Relaxed structures: P63/mmc CaIn2P2(0001) on I-42d CuBS2(110)

7 cells of CaIn2P2(0001) on 3 of CuBS2(110), with [1-100] along [1-10]; the film is strained by +0.6% and −4.3% in the plane and +1.2% along its normal. The learned potential PET-MAD placed the film on the substrate, for up to three pairs of terminations. DFT then relaxed up to 6 Å on each side of the interface, with the rest of the substrate held and the rest of the film rigid, and the same atoms of each slab alone.

The interface (33 B, 21 Ca, 33 Cu, 42 In, 42 P and 66 S atoms), relaxed in r2SCAN+rVV10:
237
Lattice="4.3286 5.5453 0 -12.8204 5.5453 0 0 0 57.6" pbc="T T F"
S -11.05 6.143 6.739
S -5.333 6.143 6.739
S 0.383 6.143 6.739
S -7.014 3.591 7.363
S -1.297 3.591 7.363
S -8.401 9.137 7.363
Cu -3.304 2.559 7.526
Cu -10.408 8.105 7.526
Cu -4.691 8.105 7.526
B -12.401 5.457 7.668
B -6.685 5.457 7.668
B -0.969 5.457 7.668
S -0.821 0.784 8.765
Cu -10.167 5.575 8.766
Cu -4.451 5.575 8.766
Cu 1.266 5.575 8.766
S -7.925 6.33 8.765
S -2.209 6.33 8.765
B -0.667 2.723 8.961
B -7.771 8.269 8.961
B -2.055 8.269 8.961
S -4.555 3.326 9.185
S 1.162 3.326 9.185
S -5.942 8.872 9.185
S -7.405 3.298 10.537
S -1.689 3.298 10.537
S -8.793 8.843 10.537
B -3.548 2.778 10.735
B 2.168 2.778 10.735
Cu -7.101 5.52 10.737
Cu -1.385 5.52 10.737
B -4.936 8.323 10.735
Cu -8.489 11.065 10.737
S -10.733 6.385 10.889
S -5.016 6.385 10.889
S 0.7 6.385 10.889
S -4.326 3.612 12.297
S 1.391 3.612 12.297
S -5.713 9.158 12.297
Cu -6.41 2.773 12.483
Cu -0.694 2.773 12.483
B -9.962 5.545 12.483
B -4.246 5.545 12.483
B 1.47 5.545 12.483
Cu -7.798 8.318 12.483
S -1.002 0.547 12.669
S -8.107 6.092 12.669
S -2.39 6.092 12.669
S -10.965 6.092 14.055
S -5.248 6.092 14.055
S 0.468 6.092 14.055
B 0 0 14.241
Cu -3.552 2.773 14.241
Cu 2.164 2.773 14.241
B -7.104 5.545 14.241
B -1.388 5.545 14.241
Cu -4.94 8.318 14.241
S -7.184 3.612 14.427
S -1.468 3.612 14.427
S -8.572 9.158 14.427
S -0.774 0.84 15.814
S -7.878 6.385 15.814
S -2.161 6.385 15.814
B -6.41 2.773 16
B -0.694 2.773 16
Cu -9.962 5.545 16
Cu -4.246 5.545 16
Cu 1.47 5.545 16
B -7.798 8.318 16
S -4.554 3.319 16.186
S 1.162 3.319 16.186
S -5.942 8.865 16.186
S -7.413 3.319 17.573
S -1.696 3.319 17.573
S -8.8 8.865 17.573
Cu 0 0 17.759
B -3.552 2.773 17.759
B 2.164 2.773 17.759
Cu -7.104 5.545 17.759
Cu -1.388 5.545 17.759
B -4.94 8.318 17.759
S -10.736 6.385 17.945
S -5.019 6.385 17.945
S 0.697 6.385 17.945
S -4.326 3.612 19.331
S 1.391 3.612 19.331
S -5.713 9.158 19.331
Cu -6.41 2.773 19.517
Cu -0.694 2.773 19.517
B -9.962 5.545 19.517
B -4.246 5.545 19.517
B 1.47 5.545 19.517
Cu -7.798 8.318 19.517
S -1.002 0.547 19.703
S -8.107 6.092 19.703
S -2.39 6.092 19.703
S -10.956 6.082 21.105
S -5.277 6.099 21.08
S 0.473 6.104 21.083
Cu -3.507 2.786 21.244
B -7.13 5.525 21.285
B -1.379 5.541 21.26
Cu -10.651 8.306 21.274
Cu -5.012 8.326 21.338
B -8.483 11.07 21.28
S -7.228 3.587 21.449
S -1.438 3.611 21.438
S -8.568 9.137 21.487
S -2.144 6.342 22.838
S -0.689 0.849 22.871
S -7.904 6.347 22.889
B -0.616 2.817 23.006
Cu -4.245 5.575 22.98
B -2.111 8.267 23.004
S -4.581 3.351 23.148
Cu -10.018 5.55 23.128
Cu 1.484 5.7 23.089
B -7.827 8.306 23.101
S 1.189 3.438 23.195
S -5.988 8.866 23.315
B -3.351 2.452 24.168
S -1.673 3.237 24.546
S -3.093 8.707 24.63
Cu -6.839 5.294 24.674
Cu -12.557 5.456 24.745
S -8.836 8.835 24.713
B 2.058 2.862 24.788
Cu -1.345 5.481 24.759
B -4.972 8.136 24.803
S -4.926 6.269 24.973
S -10.661 6.548 25.067
S 0.676 6.473 25.063
In 0.91 3.674 26.869
In -2.356 6.023 26.965
In -5.415 8.536 27.055
In -6.105 4.442 27.208
In -9.226 6.798 27.306
In -8.471 10.761 27.298
In -2.998 1.931 27.444
P -6.863 6.642 28.215
P -0.629 1.935 28.259
P -3.824 4.17 28.272
P -3.164 8.136 28.341
P -0.049 5.622 28.435
P -10.531 4.955 28.5
P -9.862 8.931 28.496
Ca -5.233 2.287 30.148
Ca -4.573 6.3 30.136
Ca -1.531 3.94 30.193
Ca -8.249 4.7 30.207
Ca 2.171 5.494 30.232
Ca -11.328 7.11 30.223
Ca -7.612 8.665 30.241
P -2.957 2.084 31.991
P 0.73 3.669 31.991
P -6.001 4.461 31.991
P -2.315 6.045 31.991
P -9.046 6.837 31.991
P -5.359 8.422 31.991
P -8.404 10.798 31.991
In -0.693 1.847 33.196
In -3.737 4.224 33.196
In -10.469 5.016 33.196
In -0.051 5.808 33.196
In -6.782 6.6 33.196
In -3.095 8.185 33.196
In -9.826 8.977 33.196
In -0.701 1.849 35.975
In -3.746 4.226 35.975
In -10.477 5.018 35.975
In -0.059 5.81 35.975
In -6.791 6.602 35.975
In -3.104 8.187 35.975
In -9.835 8.979 35.975
P -2.966 2.087 37.182
P 0.72 3.672 37.182
P -6.011 4.464 37.182
P -2.324 6.048 37.182
P -9.055 6.84 37.182
P -5.369 8.425 37.182
P -8.413 10.802 37.182
Ca -5.217 2.343 38.994
Ca -1.531 3.928 38.994
Ca -8.262 4.72 38.994
Ca 2.156 5.512 38.994
Ca -4.575 6.304 38.994
Ca -11.307 7.097 38.994
Ca -7.62 8.681 38.994
P -0.733 1.809 40.808
P -3.777 4.186 40.808
P -10.509 4.978 40.808
P -0.091 5.77 40.808
P -6.822 6.562 40.808
P -3.136 8.147 40.808
P -9.867 8.939 40.808
In -2.997 2.046 42.013
In 0.69 3.631 42.013
In -6.041 4.423 42.013
In -2.354 6.007 42.013
In -9.086 6.8 42.013
In -5.399 8.384 42.013
In -8.444 10.761 42.013
In -2.988 2.044 44.793
In 0.699 3.629 44.793
In -6.032 4.421 44.793
In -2.346 6.005 44.793
In -9.077 6.797 44.793
In -5.39 8.382 44.793
In -8.435 10.758 44.793
P -0.724 1.806 46.001
P -3.768 4.182 46.001
P -10.499 4.974 46.001
P -0.082 5.766 46.001
P -6.813 6.559 46.001
P -3.126 8.143 46.001
P -9.857 8.935 46.001
Ca -5.195 2.354 47.85
Ca -1.508 3.938 47.85
Ca -8.239 4.73 47.85
Ca 2.178 5.522 47.85
Ca -4.553 6.315 47.85
Ca -11.284 7.107 47.85
Ca -7.597 8.691 47.85
P -2.935 2.109 49.597
P 0.752 3.693 49.597
P -5.979 4.485 49.597
P -2.293 6.07 49.597
P -9.024 6.862 49.597
P -5.337 8.446 49.597
P -8.382 10.823 49.597
In -0.66 1.886 50.874
In -3.705 4.263 50.874
In -10.436 5.055 50.874
In -0.018 5.847 50.874
In -6.749 6.639 50.874
In -3.063 8.223 50.874
In -9.794 9.016 50.874

The strained slab of P63/mmc CaIn2P2(0001) alone (21 Ca, 42 In and 42 P atoms), relaxed in r2SCAN+rVV10:
105
Lattice="4.3286 5.5453 0 -12.8204 5.5453 0 0 0 38.4" pbc="T T F"
In -2.239 6.165 7.037
In -5.251 8.51 7.042
In -8.4 10.699 7.323
In 0.655 3.626 7.385
In -2.994 1.982 8.173
In -6.072 4.351 8.171
In -9.12 6.758 8.174
P -3.658 4.304 8.651
P -6.707 6.678 8.662
P -0.65 1.75 8.835
P -9.903 8.982 8.83
P -10.523 4.888 8.87
P -0.145 5.713 8.869
P -3.165 8.071 8.888
Ca -1.488 3.927 10.631
Ca -4.534 6.322 10.628
Ca -7.594 8.696 10.628
Ca -8.297 4.639 10.701
Ca 2.169 5.445 10.662
Ca -11.338 7.063 10.663
Ca -0.925 7.809 10.705
P -2.955 2.066 12.468
P 0.731 3.651 12.468
P -6 4.443 12.468
P -2.313 6.027 12.468
P -9.044 6.819 12.468
P -5.358 8.404 12.468
P -8.402 10.78 12.468
In -0.691 1.829 13.674
In -3.736 4.206 13.674
In -10.467 4.998 13.674
In -0.049 5.79 13.674
In -6.78 6.582 13.674
In -3.094 8.167 13.674
In -9.825 8.959 13.674
In -0.7 1.831 16.452
In -3.744 4.208 16.452
In -10.476 5 16.452
In -0.058 5.792 16.452
In -6.789 6.585 16.452
In -3.103 8.169 16.452
In -9.834 8.961 16.452
P -2.965 2.07 17.659
P 0.722 3.654 17.659
P -6.009 4.446 17.659
P -2.323 6.03 17.659
P -9.054 6.823 17.659
P -5.367 8.407 17.659
P -8.412 10.784 17.659
Ca -5.216 2.325 19.471
Ca -1.529 3.91 19.471
Ca -8.261 4.702 19.471
Ca 2.157 5.494 19.471
Ca -4.574 6.287 19.471
Ca -11.305 7.079 19.471
Ca -7.619 8.663 19.471
P -0.731 1.792 21.285
P -3.776 4.168 21.285
P -10.507 4.96 21.285
P -0.089 5.752 21.285
P -6.821 6.545 21.285
P -3.134 8.129 21.285
P -9.865 8.921 21.285
In -2.995 2.029 22.49
In 0.692 3.613 22.49
In -6.04 4.405 22.49
In -2.353 5.989 22.49
In -9.084 6.782 22.49
In -5.397 8.366 22.49
In -8.442 10.743 22.49
In -2.986 2.026 25.27
In 0.7 3.611 25.27
In -6.031 4.403 25.27
In -2.344 5.987 25.27
In -9.076 6.779 25.27
In -5.389 8.364 25.27
In -8.434 10.741 25.27
P -0.722 1.788 26.479
P -3.767 4.164 26.479
P -10.498 4.956 26.479
P -0.08 5.749 26.479
P -6.811 6.541 26.479
P -3.125 8.125 26.479
P -9.856 8.917 26.479
Ca -5.193 2.336 28.327
Ca -1.507 3.92 28.327
Ca -8.238 4.712 28.327
Ca 2.18 5.505 28.327
Ca -4.551 6.297 28.327
Ca -11.283 7.089 28.327
Ca -7.596 8.673 28.327
P -2.933 2.091 30.074
P 0.753 3.675 30.074
P -5.978 4.467 30.074
P -2.291 6.052 30.074
P -9.022 6.844 30.074
P -5.336 8.428 30.074
P -8.38 10.805 30.074
In -0.658 1.868 31.351
In -3.703 4.245 31.351
In -10.434 5.037 31.351
In -0.016 5.829 31.351
In -6.748 6.621 31.351
In -3.061 8.206 31.351
In -9.792 8.998 31.351
